Relaxed point defects in Ba3La4O9 (R3)

Each is one defect in a periodic cell, named by the atoms that it adds and removes. Nearby atoms may have rearranged, and its site needn't be the most stable one. Unless it was free, the lattice is the bulk crystal's, which may come from another functional.

One interstitial F atom (Ba9FLa12O27, charge -1), loosely relaxed in r2SCAN:
49
Lattice="-3.1822 -1.8373 -9.0244 -9.5467 5.5118 0 0 11.0236 0" pbc="T T T"
Ba -12.69 3.665 -9.015
Ba -6.417 3.78 -8.945
O -9.093 3.572 -8.186
O -5.05 6.071 -8.228
O -8.235 7.097 -8.175
O -8.355 11.462 -8.171
O -5.038 1.614 -8.113
O -11.584 5.929 -8.105
O -12.044 9.083 -8.054
O -5.701 9.132 -8.125
O -11.364 12.519 -8.121
La -9.509 5.517 -7.033
La -3.188 5.54 -6.998
La -6.373 11.048 -7.046
F -7.055 4.806 -6.648
La -6.374 7.298 -6.375
La -9.559 12.875 -6.378
La -3.193 1.836 -6.346
O -8.179 11.408 -5.16
O -1.887 0.398 -5.051
O -5.127 1.402 -5.085
O -1.893 6.823 -5.105
O -8.334 6.984 -5.072
O -5.802 9.213 -5.052
O -2.653 3.666 -4.978
O -4.932 6.041 -5.044
O -9.136 3.631 -4.935
Ba -6.389 3.722 -4.412
Ba -9.561 9.243 -4.362
Ba -3.194 9.156 -4.384
La -6.383 11.037 -3.567
La -3.174 5.518 -3.493
La -9.577 5.566 -3.55
Ba -3.204 1.862 -2.605
Ba -6.359 7.385 -2.569
Ba -9.576 12.95 -2.576
O -4.509 4.096 -2.162
O -7.655 5.114 -2.209
O -1.234 5.136 -2.171
O -3.752 7.411 -2.152
O -7.69 9.594 -2.159
O -1.337 9.669 -2.155
O -4.471 10.629 -2.218
O -7.003 12.867 -2.165
O -10.164 7.41 -2.14
La -6.378 3.685 -0.811
La -3.189 9.263 -0.776
La -9.569 9.214 -0.749
Ba -6.396 11.059 -0.016

One interstitial F atom (Ba9FLa12O27, charge +1), loosely relaxed in r2SCAN:
49
Lattice="-3.1822 -1.8373 -9.0244 -9.5467 5.5118 0 0 11.0236 0" pbc="T T T"
Ba -6.362 3.744 -8.99
Ba -3.247 9.139 -8.978
F -5.35 1.229 -8.656
O -11.892 9.2 -8.275
O -5.908 9.193 -8.344
O -8.396 11.379 -8.211
O -11.686 5.976 -8.075
O -5.202 6.081 -8.06
O -8.235 6.956 -8.132
O -11.399 12.598 -8.058
O -3.774 3.364 -8.037
O -8.877 3.525 -8.025
La -9.617 5.471 -7.021
La -3.238 5.582 -6.926
La -6.52 10.919 -6.935
La -6.433 7.309 -6.367
La -9.582 12.82 -6.321
La -3.175 1.761 -6.193
O -5.317 1.402 -5.413
O -2.58 3.74 -5.215
O -5.796 9.249 -5.191
O -1.813 0.244 -5.143
O -8.327 6.766 -5.13
O -1.962 6.842 -5.062
O -8.242 11.25 -5.147
O -5.035 5.957 -5.035
O -9.003 3.538 -4.889
Ba -9.577 9.105 -4.383
Ba -3.187 9.091 -4.35
Ba -6.403 3.675 -4.347
La -6.354 11.024 -3.569
La -3.173 5.377 -3.501
La -9.6 5.468 -3.51
Ba -6.322 7.274 -2.614
Ba -9.544 12.844 -2.563
O -1.233 5.018 -2.222
O -7.637 9.54 -2.245
O -4.521 10.527 -2.188
O -6.91 12.881 -2.225
O -7.671 5.098 -2.135
O -10.154 7.308 -2.099
O -3.732 7.258 -2.139
O -1.328 9.549 -2.119
O -4.486 4.07 -2.038
Ba -3.218 1.766 -1.781
La -9.459 9.136 -0.86
La -3.202 9.114 -0.788
La -6.422 3.68 -0.736
Ba -6.266 10.959 -0.056

One interstitial F atom (Ba9FLa12O27, atomic moments summing to 0.3 μB), relaxed in r2SCAN:
49
Lattice="-3.1822 -1.8373 -9.0244 -9.5467 5.5118 0 0 11.0236 0" pbc="T T T"
Ba -6.387 3.756 -8.991
Ba -9.397 9.095 -8.966
Ba -3.272 9.15 -8.978
F -5.349 1.228 -8.601
O -11.93 9.249 -8.36
O -5.915 9.182 -8.335
O -8.167 6.771 -8.24
O -8.358 11.458 -8.241
O -3.792 3.374 -8.06
O -11.694 5.981 -8.086
O -5.165 6.1 -8.076
O -11.408 12.616 -8.053
O -8.893 3.519 -8.014
La -9.612 5.468 -7.019
La -3.239 5.582 -6.93
La -6.58 10.881 -6.887
La -6.467 7.322 -6.402
La -9.579 12.821 -6.322
La -3.19 1.762 -6.215
O -5.305 1.392 -5.373
O -2.609 3.729 -5.21
O -1.833 0.249 -5.138
O -8.283 6.659 -5.121
O -1.959 6.836 -5.067
O -5.803 9.226 -5.133
O -5.034 5.961 -5.044
O -8.229 11.377 -5.026
O -9.036 3.551 -4.901
Ba -9.531 9.108 -4.45
Ba -6.438 3.691 -4.37
Ba -3.188 9.072 -4.366
La -3.165 5.369 -3.516
La -9.619 5.467 -3.506
La -6.33 11.031 -3.514
Ba -6.299 7.274 -2.65
Ba -9.516 12.805 -2.597
O -7.643 9.51 -2.255
O -1.262 5.034 -2.194
O -3.715 7.275 -2.189
O -4.463 10.552 -2.18
O -6.886 12.912 -2.22
O -7.682 5.123 -2.132
O -10.195 7.282 -2.074
O -1.29 9.503 -2.137
O -4.511 4.112 -2.046
Ba -3.246 1.81 -1.72
La -9.478 9.136 -0.879
La -3.17 9.1 -0.81
La -6.439 3.695 -0.729

One interstitial Mg atom (Ba9La12MgO27, charge +2), loosely relaxed in r2SCAN:
49
Lattice="-3.1822 -1.8373 -9.0244 -9.5467 5.5118 0 0 11.0236 0" pbc="T T T"
Ba -12.662 3.705 -8.919
O -9.136 3.744 -8.31
O -8.309 11.724 -8.288
O -11.323 12.442 -8.263
O -5.199 6.001 -8.207
O -8.205 7.077 -8.206
O -11.52 5.971 -8.136
O -12.048 9.093 -8.068
O -5.061 1.797 -8.011
O -5.578 9.195 -7.989
La -3.219 5.506 -7.079
La -6.396 11.214 -7.12
La -9.55 5.518 -6.831
La -6.382 7.404 -6.665
La -9.618 12.856 -6.49
La -3.121 1.815 -6.364
O -4.997 0.94 -5.173
O -8.953 3.689 -5.16
O -5.215 5.766 -5.189
O -8.205 6.775 -5.164
O -2.042 6.905 -5.233
O -8.168 11.356 -5.247
O -2.703 3.65 -5
O -11.244 5.946 -5.034
Ba -6.322 3.358 -4.601
O -6.002 8.553 -4.46
Ba -9.604 9.119 -4.364
Ba -3.314 9.157 -4.411
Mg -6.546 6.658 -4.033
La -3.291 5.526 -3.583
La -6.401 10.805 -3.562
La -9.484 5.484 -3.46
Ba -9.51 12.74 -2.683
Ba -3.173 1.842 -2.623
O -7.204 5.53 -2.564
O -6.888 12.951 -2.39
O -1.33 5.04 -2.316
O -4.409 4.046 -2.16
O -4.476 10.594 -2.159
O -10.085 7.319 -2.071
O -3.754 7.41 -2.123
O -1.123 9.519 -2.137
O -7.78 9.861 -1.936
Ba -6.337 7.746 -1.259
La -6.365 3.784 -0.98
La -3.043 9.251 -0.906
La -9.694 9.286 -0.735
Ba -3.311 5.587 -0.022
Ba -6.416 11.273 -0.005

One interstitial Mg atom (Ba9La12MgO27, atomic moments summing to 0.7 μB), relaxed in r2SCAN:
49
Lattice="-3.1822 -1.8373 -9.0244 -9.5467 5.5118 0 0 11.0236 0" pbc="T T T"
Ba -9.422 9.267 -9.005
Ba -3.286 9.187 -8.762
O -5.198 5.91 -8.205
O -6.029 9.049 -8.241
O -8.306 11.584 -8.185
O -11.327 12.51 -8.169
O -4.915 1.537 -8.107
O -9.005 3.798 -8.096
O -11.236 5.986 -8.121
O -8.294 6.799 -8.113
O -11.987 9.082 -8.141
La -3.175 5.493 -7.057
La -6.34 11.026 -7.02
La -6.382 7.334 -6.539
La -3.18 1.819 -6.354
La -9.612 5.508 -6.371
La -9.576 12.88 -6.402
O -5.013 5.912 -5.2
O -5.853 9.256 -5.196
O -8.177 11.447 -5.185
O -5.113 1.408 -5.102
O -2.69 3.707 -5.14
O -1.829 6.716 -5.121
O -8.302 6.931 -5.028
O -9.095 3.687 -4.892
O -1.811 0.549 -4.809
Ba -6.375 3.671 -4.396
Ba -3.144 9.182 -4.439
Ba -9.585 9.28 -4.436
La -3.187 5.449 -3.576
La -6.369 11.059 -3.581
La -9.557 5.541 -3.169
Ba -6.321 7.412 -3.18
Ba -9.559 12.816 -2.551
Ba -3.196 1.815 -2.461
O -3.707 7.413 -2.431
O -7.826 9.605 -2.432
O -7.477 5.116 -2.342
O -4.522 10.589 -2.179
O -6.941 12.895 -2.152
O -4.471 4.058 -2.144
O -1.311 5.029 -2.135
O -1.251 9.528 -1.986
O -0.661 1.773 -1.846
La -3.261 9.076 -0.88
La -6.386 3.749 -0.806
La -9.425 9.199 -0.773
Ba -3.151 5.415 -0.01
Mg -6.332 7.345 -0.039

One interstitial Mg atom (Ba9La12MgO27, charge -2), relaxed in r2SCAN:
49
Lattice="-3.1822 -1.8373 -9.0244 -9.5467 5.5118 0 0 11.0236 0" pbc="T T T"
Ba -6.317 3.68 -8.917
Ba -9.644 9.237 -8.91
Ba -3.195 9.107 -8.843
O -5.882 9.181 -8.474
O -4.957 6.098 -8.439
O -8.285 7.007 -8.351
O -4.96 1.45 -8.169
O -8.937 3.569 -8.153
O -11.497 5.96 -8.161
O -11.243 12.325 -8.092
O -12.146 9.048 -8.044
O -8.344 11.478 -8.049
La -3.23 5.528 -6.965
La -6.39 7.336 -6.978
La -6.35 11.007 -7.03
La -9.536 5.465 -6.795
La -3.22 1.818 -6.4
La -9.554 12.865 -6.351
O -6.146 9.134 -5.39
O -4.985 6.271 -5.33
O -8.133 6.88 -5.286
O -5.125 1.222 -5.13
O -2.833 3.718 -4.99
O -8.963 3.756 -5.041
O -11.184 6.166 -5.03
O -1.855 6.863 -4.948
O -8.305 11.455 -4.928
Ba -3.043 9.273 -4.575
Ba -6.306 3.501 -4.381
Ba -9.72 9.179 -4.426
Mg -6.381 7.397 -4.27
La -3.372 5.631 -3.496
La -6.411 10.791 -3.54
La -9.293 5.596 -3.435
Ba -3.135 1.866 -2.681
Ba -9.531 12.783 -2.649
O -1.307 9.552 -2.499
O -4.331 10.603 -2.511
O -1.333 5.018 -2.288
O -6.874 12.818 -2.266
O -4.554 4.02 -2.235
O -10.096 7.423 -2.228
O -3.719 7.177 -1.808
O -7.618 9.792 -1.797
O -7.839 5.008 -1.72
Ba -6.401 7.303 -1.079
La -3.107 9.253 -1.114
La -6.336 3.55 -0.763
La -9.61 9.206 -0.783

One interstitial Mg atom (Ba9La12MgO27, charge -1, atomic moments summing to 0.3 μB), loosely relaxed in r2SCAN:
49
Lattice="-3.1822 -1.8373 -9.0244 -9.5467 5.5118 0 0 11.0236 0" pbc="T T T"
Ba -9.53 8.963 -8.987
Ba -6.447 3.632 -8.912
Ba -3.427 9.008 -8.702
O -8.363 11.556 -8.25
O -5.178 6.015 -8.181
O -6.181 9 -8.193
O -11.362 12.413 -8.164
O -4.956 1.378 -8.139
O -12.106 8.99 -8.136
O -9.202 3.619 -8.027
O -11.458 5.772 -8.042
La -3.182 5.451 -7.002
La -6.461 10.998 -7.038
La -9.443 5.517 -6.469
La -3.142 1.792 -6.387
La -6.23 7.343 -6.391
La -9.561 12.854 -6.39
O -8.134 11.416 -5.206
O -2.667 3.661 -5.083
O -4.89 5.977 -5.087
O -5.86 9.252 -5.073
O -11.304 12.161 -5.073
O -4.995 1.403 -4.975
O -9.227 3.728 -4.862
O -11.176 6.076 -4.926
O -8.011 6.649 -4.831
Ba -6.357 3.714 -4.494
Ba -9.535 9.1 -4.479
Ba -3.046 9.236 -4.482
La -6.429 11.116 -3.559
La -3.134 5.413 -3.522
La -9.417 5.577 -3.143
Ba -6.083 7.604 -2.929
Ba -3.272 1.83 -2.631
Ba -9.734 12.834 -2.599
O -3.456 7.499 -2.531
O -7.138 13.08 -2.376
O -10.291 7.473 -2.263
O -4.504 10.559 -2.279
O -4.608 4.12 -2.166
O -7.739 9.609 -2.234
O -1.354 5.073 -1.995
O -1.21 9.639 -1.929
O -7.554 5.71 -1.589
La -3.292 9.088 -0.857
La -6.454 3.614 -0.797
La -9.582 9.134 -0.792
Mg -6.875 6.811 -0.127
O -5.455 8.163 -0.113

One interstitial Mg atom (Ba9La12MgO27, charge +1, atomic moments summing to 0.3 μB), loosely relaxed in r2SCAN:
49
Lattice="-3.1822 -1.8373 -9.0244 -9.5467 5.5118 0 0 11.0236 0" pbc="T T T"
Ba -3.461 9.04 -8.689
O -8.388 11.538 -8.273
O -12.098 8.989 -8.165
O -6.101 8.985 -8.176
O -5.004 1.483 -8.119
O -5.324 5.896 -8.074
O -11.425 12.514 -8.114
O -9.044 3.639 -7.955
O -11.488 5.657 -7.937
La -6.476 11.009 -7.088
La -3.202 5.421 -7.047
La -3.16 1.802 -6.379
La -9.5 5.552 -6.429
La -9.572 12.842 -6.38
La -6.275 7.371 -6.338
O -2.674 3.713 -5.165
O -5.611 9.27 -5.184
O -8.129 11.364 -5.249
O -4.91 5.976 -5.137
O -1.844 6.762 -5.126
O -5.056 1.492 -5.028
O -9.175 3.738 -4.887
O -11.189 6.106 -4.879
O -8.013 6.652 -4.856
Ba -6.332 3.713 -4.477
Ba -9.568 9.082 -4.45
Ba -2.975 9.239 -4.425
La -3.145 5.437 -3.578
La -6.39 11.111 -3.604
La -9.391 5.551 -3.113
Ba -6.055 7.619 -2.876
Ba -3.267 1.845 -2.598
Ba -9.704 12.79 -2.583
O -3.416 7.482 -2.488
O -7.093 13.089 -2.413
O -7.765 9.625 -2.311
O -4.463 10.523 -2.322
O -4.677 4.166 -2.235
O -10.295 7.38 -2.137
O -1.384 5.002 -2.035
O -1.175 9.606 -1.889
O -7.573 5.705 -1.524
La -6.465 3.608 -0.798
La -9.565 9.129 -0.805
La -3.298 9.072 -0.825
Mg -6.854 6.767 -0.058
O -5.511 8.189 -0.136
Ba -3.262 5.432 -0.008
Ba -6.357 10.807 -0.001

One interstitial Li atom (Ba9La12LiO27, charge +1), loosely relaxed in r2SCAN:
49
Lattice="-3.1822 -1.8373 -9.0244 -9.5467 5.5118 0 0 11.0236 0" pbc="T T T"
Ba -3.367 9.067 -8.862
O -8.995 3.697 -8.162
O -5.159 5.951 -8.158
O -5.874 9.104 -8.163
O -8.354 11.543 -8.195
O -4.964 1.552 -8.119
O -11.432 5.745 -8.14
O -11.98 9.013 -8.113
O -11.363 12.534 -8.091
O -8.2 7.074 -8.035
La -3.163 5.453 -7.052
La -6.385 11.063 -7.047
La -9.471 5.564 -6.75
La -3.141 1.814 -6.374
La -6.338 7.386 -6.407
La -9.551 12.913 -6.381
O -8.174 11.403 -5.197
O -5.066 1.411 -5.099
O -2.661 3.725 -5.134
O -4.95 5.976 -5.13
O -5.701 9.268 -5.127
O -8.943 3.777 -5.037
O -11.248 6.029 -4.997
O -8.165 6.894 -4.952
O -1.823 6.908 -5.022
Ba -6.271 3.675 -4.446
Ba -9.573 9.179 -4.369
Ba -3.077 9.253 -4.375
La -3.161 5.499 -3.569
La -6.384 11.054 -3.586
La -9.438 5.541 -3.346
Ba -6.246 7.473 -2.881
Ba -3.206 1.846 -2.568
Ba -9.629 12.823 -2.602
O -7.022 13.015 -2.35
O -4.559 4.108 -2.221
O -10.214 7.386 -2.166
O -3.703 7.378 -2.22
O -7.68 9.599 -2.218
O -4.488 10.568 -2.22
O -1.291 5.02 -2.149
O -1.284 9.612 -2.084
O -7.628 5.48 -1.741
La -6.392 3.64 -0.821
La -9.51 9.13 -0.784
La -3.246 9.152 -0.796
Li -7.117 6.446 -0.183
Ba -3.201 5.497 -0.035
Ba -6.3 11.01 -0.005

One interstitial Li atom (Ba9La12LiO27, charge -1, atomic moments summing to 0.7 μB), loosely relaxed in r2SCAN:
49
Lattice="-3.1822 -1.8373 -9.0244 -9.5467 5.5118 0 0 11.0236 0" pbc="T T T"
Ba -9.668 9.289 -8.939
O -4.96 1.35 -8.234
O -11.558 5.966 -8.242
O -5.107 6.088 -8.192
O -8.201 7.137 -8.226
O -12.405 9.11 -8.234
O -5.699 9.112 -8.111
O -8.368 11.5 -8.117
O -11.377 12.584 -8.078
O -8.816 3.64 -7.989
La -9.631 5.733 -7.12
La -3.238 5.504 -6.998
La -6.378 11.032 -7.016
Li -7.774 3.756 -6.508
La -3.237 1.881 -6.437
La -6.375 7.361 -6.399
La -9.61 12.714 -6.308
O -11.323 5.893 -5.209
O -8.293 6.85 -5.151
O -5.063 1.248 -5.122
O -8.736 3.557 -4.98
O -2.902 3.68 -4.964
O -4.937 6.112 -5.038
O -1.892 6.975 -4.97
O -5.875 9.22 -5.046
O -8.244 11.398 -4.971
Ba -9.599 9.148 -4.465
Ba -3.241 9.247 -4.402
Ba -6.072 3.658 -4.207
La -9.478 5.441 -3.619
La -3.14 5.593 -3.496
La -6.376 11.033 -3.502
Ba -3.142 1.876 -2.564
Ba -6.337 7.385 -2.648
Ba -9.467 12.908 -2.578
O -10.114 7.326 -2.285
O -4.366 10.638 -2.293
O -1.207 5.122 -2.244
O -1.277 9.616 -2.202
O -7.606 5.142 -2.137
O -3.777 7.425 -2.148
O -7.598 9.585 -2.106
O -6.857 12.934 -2.091
O -4.418 4.149 -2.039
La -9.538 9.141 -0.879
La -3.193 9.253 -0.81
La -6.31 3.772 -0.692
Ba -2.941 5.547 -0.011
Ba -0.031 11.006 -0.039

One interstitial Li atom (Ba9La12LiO27, charge -3), loosely relaxed in r2SCAN:
49
Lattice="-3.1822 -1.8373 -9.0244 -9.5467 5.5118 0 0 11.0236 0" pbc="T T T"
Ba -6.079 3.74 -9.012
Ba -9.674 9.274 -8.927
O -4.928 1.262 -8.283
O -3 3.61 -8.304
O -5.021 6.19 -8.271
O -11.532 5.98 -8.246
O -8.177 7.104 -8.227
O -8.334 11.498 -8.166
O -5.735 9.122 -8.114
O -11.363 12.534 -8.129
O -8.923 3.611 -7.998
La -9.625 5.737 -7.087
La -3.248 5.501 -6.974
La -6.375 11.054 -6.999
La -3.249 1.893 -6.457
Li -7.82 3.717 -6.519
La -6.371 7.323 -6.41
La -9.634 12.683 -6.345
O -11.307 5.934 -5.185
O -5.002 1.181 -5.063
O -8.251 6.887 -5.064
O -8.799 3.547 -4.959
O -4.91 6.182 -4.966
O -1.916 6.987 -4.99
O -5.898 9.19 -4.996
O -2.993 3.65 -4.874
O -8.229 11.43 -4.942
Ba -9.613 9.155 -4.503
Ba -3.255 9.26 -4.429
Ba -6.059 3.662 -4.237
La -9.476 5.446 -3.616
La -3.125 5.602 -3.467
La -6.379 11.023 -3.487
Ba -6.329 7.369 -2.679
Ba -3.147 1.894 -2.605
Ba -9.451 12.926 -2.601
O -1.125 5.114 -2.326
O -10.131 7.3 -2.258
O -4.351 10.662 -2.301
O -1.298 9.613 -2.232
O -7.621 5.145 -2.129
O -3.775 7.447 -2.142
O -7.548 9.557 -2.06
O -6.876 12.92 -2.083
O -4.379 4.165 -2.011
La -9.526 9.134 -0.892
La -3.197 9.281 -0.807
La -6.288 3.781 -0.708
Ba -0.047 11.003 -0.005

One interstitial Li atom (Ba9La12LiO27, charge -2, atomic moments summing to 0.3 μB), relaxed in r2SCAN:
49
Lattice="-3.1822 -1.8373 -9.0244 -9.5467 5.5118 0 0 11.0236 0" pbc="T T T"
Ba -6.122 3.71 -8.98
Ba -9.687 9.282 -8.948
O -4.91 1.28 -8.258
O -11.512 5.981 -8.254
O -2.904 3.595 -8.226
O -5.044 6.129 -8.233
O -8.211 7.184 -8.219
O -8.372 11.461 -8.151
O -5.693 9.113 -8.092
O -11.372 12.562 -8.114
O -8.926 3.606 -8.006
La -9.579 5.712 -7.105
La -3.227 5.525 -6.986
La -6.376 11.057 -7.003
Li -7.797 3.723 -6.534
La -3.226 1.854 -6.442
La -6.383 7.318 -6.392
La -9.593 12.72 -6.337
O -11.309 5.895 -5.214
O -4.978 1.161 -5.08
O -8.315 6.96 -5.09
O -8.812 3.57 -4.984
O -4.919 6.118 -5.001
O -1.897 6.965 -4.985
O -5.876 9.175 -4.983
O -8.235 11.395 -4.971
O -2.923 3.662 -4.943
Ba -9.624 9.181 -4.469
Ba -3.244 9.263 -4.415
Ba -6.081 3.649 -4.28
La -9.473 5.468 -3.629
La -3.137 5.599 -3.473
La -6.38 11.017 -3.501
Ba -6.333 7.384 -2.659
Ba -3.158 1.878 -2.594
Ba -9.477 12.94 -2.596
O -1.17 5.135 -2.262
O -10.135 7.334 -2.276
O -4.373 10.647 -2.272
O -7.616 5.137 -2.152
O -1.295 9.648 -2.21
O -3.768 7.439 -2.135
O -7.581 9.574 -2.087
O -6.885 12.926 -2.103
O -4.401 4.148 -2.035
La -9.534 9.139 -0.882
La -3.194 9.274 -0.788
La -6.305 3.77 -0.717
Ba -0.027 11.021 -0.019

One interstitial Li atom (Ba9La12LiO27, atomic moments summing to 0.3 μB), loosely relaxed in r2SCAN:
49
Lattice="-3.1822 -1.8373 -9.0244 -9.5467 5.5118 0 0 11.0236 0" pbc="T T T"
Ba -6.361 3.67 -8.965
Ba -3.399 9.032 -8.853
O -4.902 1.432 -8.178
O -9.07 3.68 -8.213
O -11.423 5.743 -8.159
O -5.057 6.099 -8.218
O -5.907 9.123 -8.15
O -8.363 11.531 -8.205
O -8.202 7.067 -8.055
O -11.992 9.012 -8.101
O -11.362 12.535 -8.072
La -3.176 5.457 -7.02
La -6.384 11.097 -7.043
La -9.444 5.532 -6.774
La -3.168 1.821 -6.38
La -6.32 7.356 -6.422
La -9.523 12.912 -6.389
O -8.176 11.397 -5.179
O -2.649 3.716 -5.094
O -4.898 6.026 -5.1
O -5.714 9.242 -5.11
O -5.023 1.367 -5.048
O -9.045 3.757 -4.981
O -11.254 6.023 -5.036
O -8.156 6.884 -4.959
O -1.8 6.901 -4.999
Ba -6.305 3.682 -4.477
Ba -9.573 9.181 -4.377
Ba -3.086 9.24 -4.377
La -6.388 11.044 -3.581
La -3.14 5.498 -3.52
La -9.461 5.565 -3.365
Ba -6.227 7.448 -2.898
Ba -3.215 1.851 -2.602
Ba -9.639 12.857 -2.606
O -7.046 12.956 -2.292
O -4.539 4.104 -2.191
O -1.232 5.048 -2.154
O -10.22 7.435 -2.232
O -3.693 7.405 -2.225
O -7.64 9.553 -2.21
O -4.497 10.597 -2.205
O -1.311 9.659 -2.096
O -7.666 5.47 -1.752
La -6.393 3.641 -0.833
La -9.493 9.114 -0.791
La -3.256 9.178 -0.801
Li -7.161 6.447 -0.212
Ba -6.322 11.023 -0.002

One interstitial Na atom (Ba9La12NaO27, charge +1), loosely relaxed in r2SCAN:
49
Lattice="-3.1822 -1.8373 -9.0244 -9.5467 5.5118 0 0 11.0236 0" pbc="T T T"
Ba -9.525 9.142 -9.023
Ba -3.345 9.162 -8.851
O -5.173 5.948 -8.198
O -5.932 9.084 -8.205
O -8.408 11.467 -8.163
O -5.03 1.578 -8.103
O -8.286 6.894 -8.135
O -12.034 9.044 -8.127
O -11.392 12.584 -8.099
O -8.926 3.61 -8.016
O -11.562 5.826 -7.955
La -3.178 5.486 -7.057
La -6.417 11.046 -7.045
La -9.538 5.503 -6.64
La -6.383 7.33 -6.53
La -9.582 12.862 -6.357
La -3.204 1.835 -6.342
O -5.006 5.934 -5.186
O -5.778 9.234 -5.188
O -5.135 1.402 -5.063
O -2.64 3.751 -5.139
O -1.919 6.913 -5.054
O -8.221 11.369 -5.138
O -8.222 6.846 -5.038
O -1.751 0.559 -4.915
O -9.064 3.72 -4.93
Ba -6.349 3.662 -4.391
Ba -9.604 9.167 -4.368
Ba -3.102 9.269 -4.412
La -3.187 5.483 -3.569
La -6.414 11.023 -3.562
La -9.481 5.549 -3.291
Ba -6.248 7.427 -3.145
Ba -9.622 12.821 -2.592
Ba -3.225 1.817 -2.513
O -4.489 10.552 -2.264
O -7.019 12.949 -2.262
O -4.568 4.085 -2.203
O -1.275 4.995 -2.221
O -3.785 7.356 -2.243
O -7.635 9.47 -2.148
O -1.307 9.573 -2.109
O -10.233 7.328 -2.008
O -7.582 5.434 -1.871
La -3.254 9.138 -0.855
La -6.411 3.659 -0.779
La -9.556 9.172 -0.75
Na -6.743 7.01 -0.362
Ba -3.246 5.515 -0.002

One interstitial Na atom (Ba9La12NaO27, charge -1, atomic moments summing to 0.7 μB), loosely relaxed in r2SCAN:
49
Lattice="-3.1822 -1.8373 -9.0244 -9.5467 5.5118 0 0 11.0236 0" pbc="T T T"
Ba -9.53 9.227 -8.913
O -12.276 9.118 -8.344
O -4.913 1.233 -8.235
O -8.848 3.666 -8.167
O -11.595 5.924 -8.223
O -8.329 11.563 -8.164
O -5.333 5.79 -8.138
O -8.163 6.955 -8.11
O -5.804 9.064 -8.135
O -11.439 12.64 -8.037
La -3.289 5.443 -7.119
La -9.691 5.597 -7.098
La -6.414 11.045 -6.991
Na -7.015 4.685 -6.737
La -3.265 1.88 -6.4
La -6.432 7.515 -6.332
La -9.492 12.942 -6.308
O -2.66 3.851 -5.258
O -8.764 3.887 -5.24
O -11.314 5.945 -5.208
O -5.055 5.982 -5.136
O -5.76 9.339 -5.103
O -8.095 11.629 -4.986
O -8.17 6.959 -4.911
O -4.811 1.305 -4.767
O -1.725 7.103 -4.802
Ba -9.564 9.205 -4.435
Ba -3.18 9.284 -4.312
Ba -6.249 3.483 -4.161
La -9.522 5.482 -3.592
La -3.188 5.553 -3.645
La -6.36 10.989 -3.441
Ba -6.382 7.254 -2.614
Ba -3.222 1.78 -2.457
Ba -9.606 12.808 -2.51
O -3.79 7.371 -2.263
O -4.512 4.091 -2.172
O -1.325 5.025 -2.249
O -10.175 7.314 -2.249
O -7.639 9.483 -2.199
O -1.339 9.587 -2.158
O -7.715 5.07 -2.115
O -6.968 12.868 -2.055
O -4.488 10.575 -2.042
La -9.507 9.117 -0.878
La -3.235 9.069 -0.756
La -6.429 3.729 -0.691
Ba -3.07 5.227 -0.173
Ba -0.136 11.056 -0.037

One interstitial Na atom (Ba9La12NaO27, charge -3), relaxed in r2SCAN:
49
Lattice="-3.1822 -1.8373 -9.0244 -9.5467 5.5118 0 0 11.0236 0" pbc="T T T"
Ba -3.316 9.22 -8.977
Ba -9.59 9.215 -8.901
O -5.162 1.061 -8.748
O -12.421 9.122 -8.301
O -5.933 9.126 -8.264
O -8.914 3.669 -8.169
O -11.644 6.019 -8.221
O -8.358 11.509 -8.182
O -11.394 12.492 -8.165
O -5.371 5.891 -8.125
O -8.211 6.94 -8.122
La -3.343 5.51 -7.092
La -9.758 5.597 -7.085
La -6.406 11.093 -7.024
Na -7.042 4.679 -6.671
La -6.384 7.576 -6.385
La -3.221 1.927 -6.3
La -9.503 12.999 -6.32
O -2.584 3.936 -5.301
O -8.783 3.898 -5.189
O -11.243 5.999 -5.204
O -5.073 6.002 -5.087
O -5.84 9.405 -5.12
O -8.122 11.678 -4.973
O -8.089 6.967 -4.889
O -1.705 7.125 -4.777
O -4.645 1.325 -4.529
Ba -9.532 9.214 -4.419
Ba -3.206 9.348 -4.382
Ba -6.192 3.473 -4.147
La -9.511 5.532 -3.575
La -3.167 5.57 -3.628
La -6.344 11.046 -3.453
Ba -6.4 7.286 -2.681
Ba -9.592 12.902 -2.557
O -10.142 7.422 -2.365
O -1.266 5.135 -2.267
O -3.826 7.403 -2.315
O -4.472 4.102 -2.153
O -7.666 9.519 -2.242
O -1.383 9.672 -2.153
O -7.706 5.109 -2.089
O -7.002 12.875 -2.05
Ba -3.191 1.76 -1.962
O -4.643 10.576 -1.894
La -9.536 9.156 -0.869
La -3.293 9.066 -0.771
La -6.428 3.734 -0.701
Ba -3.053 5.284 -0.163

One interstitial Na atom (Ba9La12NaO27, charge -2, atomic moments summing to 0.3 μB), loosely relaxed in r2SCAN:
49
Lattice="-3.1822 -1.8373 -9.0244 -9.5467 5.5118 0 0 11.0236 0" pbc="T T T"
Ba -3.294 9.218 -8.951
Ba -9.522 9.224 -8.9
O -4.92 1.224 -8.27
O -11.544 6.023 -8.265
O -12.295 9.114 -8.32
O -8.858 3.652 -8.166
O -5.893 9.08 -8.207
O -8.294 11.566 -8.174
O -11.362 12.471 -8.151
O -5.332 5.798 -8.15
O -8.155 6.91 -8.079
La -3.282 5.462 -7.12
La -9.729 5.569 -7.066
La -6.396 11.032 -6.993
Na -7.038 4.719 -6.74
La -3.266 1.871 -6.402
La -6.408 7.526 -6.35
La -9.53 12.947 -6.329
O -2.654 3.854 -5.272
O -8.791 3.888 -5.219
O -11.25 6.097 -5.15
O -5.096 5.94 -5.119
O -5.824 9.333 -5.072
O -8.097 11.679 -4.988
O -8.131 6.963 -4.88
O -1.718 7.053 -4.789
O -4.788 1.306 -4.729
Ba -9.568 9.182 -4.432
Ba -3.167 9.295 -4.378
Ba -6.257 3.484 -4.176
La -3.203 5.538 -3.648
La -9.51 5.486 -3.55
La -6.37 10.999 -3.448
Ba -6.394 7.283 -2.635
Ba -9.594 12.814 -2.531
Ba -3.202 1.739 -2.424
O -3.819 7.346 -2.264
O -4.471 4.041 -2.182
O -1.336 5.057 -2.239
O -10.158 7.328 -2.233
O -7.67 9.508 -2.225
O -1.344 9.578 -2.157
O -7.673 5.084 -2.121
O -6.967 12.869 -2.07
O -4.545 10.578 -1.994
La -9.516 9.144 -0.88
La -3.246 9.058 -0.779
La -6.407 3.712 -0.714
Ba -3.082 5.225 -0.162
